Relaxed point defects in BiRbO2 (C2/c)

Each is one defect in a periodic cell, named by the atoms that it adds and removes. Nearby atoms may have rearranged, and its site needn't be the most stable one. Unless it was free, the lattice is the bulk crystal's, which may come from another functional.

One interstitial O atom (Bi12O25Rb12, charge -1, atomic moments summing to 0.9 μB), loosely relaxed in r2SCAN:
49
Lattice="3.3403 -8.5102 -4.9613 -3.3403 -8.5102 4.9613 -8.7907 -4.2551 -4.991" pbc="T T T"
Bi -6.204 -11.982 -8.755
O -6.275 -12.314 -6.414
Rb -3.911 -13.956 -6.291
Rb 0.281 -9.752 -6.303
Rb -7.823 -9.679 -6.343
Bi -3.88 -9.346 -6.258
Bi -7.902 -13.622 -6.244
O -5.505 -16.508 -6.113
O -1.456 -12.293 -6.065
O -5.443 -7.967 -6.075
O -7.985 -13.284 -3.965
O -7.985 -4.828 -4.038
O -3.958 -9.049 -3.941
Bi -5.587 -16.206 -3.795
Bi -1.549 -11.924 -3.792
Bi -9.355 -11.677 -3.813
Rb -5.523 -11.601 -3.755
Bi -5.534 -7.67 -3.762
Rb -1.471 -7.484 -3.766
O -7.213 -17.516 -3.591
O -3.162 -13.251 -3.621
O 1 -9.091 -3.597
O -7.145 -9.021 -3.622
O -3.313 -5.13 -3.466
O -9.509 -11.991 -1.589
O -5.601 -16.541 -1.499
O -1.659 -12.203 -1.454
O -5.653 -8.014 -1.465
O -1.631 -4.274 -1.418
Rb -7.247 -13.915 -1.291
Rb 0.811 -13.842 -1.286
Bi -3.231 -13.582 -1.295
Bi -7.262 -9.366 -1.329
Bi -3.39 -5.358 -1.223
O -0.714 -16.352 -1.09
O -4.813 -12.24 -1.065
Rb -3.213 -9.651 -1.099
O -0.634 -7.952 -1.125
O -3.291 -13.425 0.997
O -7.377 -9.086 0.983
O -3.338 -4.796 1.057
Rb -0.796 -3.133 1.055
Rb -8.905 -11.665 1.171
Rb -0.951 -11.552 1.238
O -2.36 -8.43 1.302
Rb -4.98 -7.401 1.256
Bi -4.942 -12.172 1.385
O -3.799 -10.549 2.277
Bi -2.46 -9.143 3.418
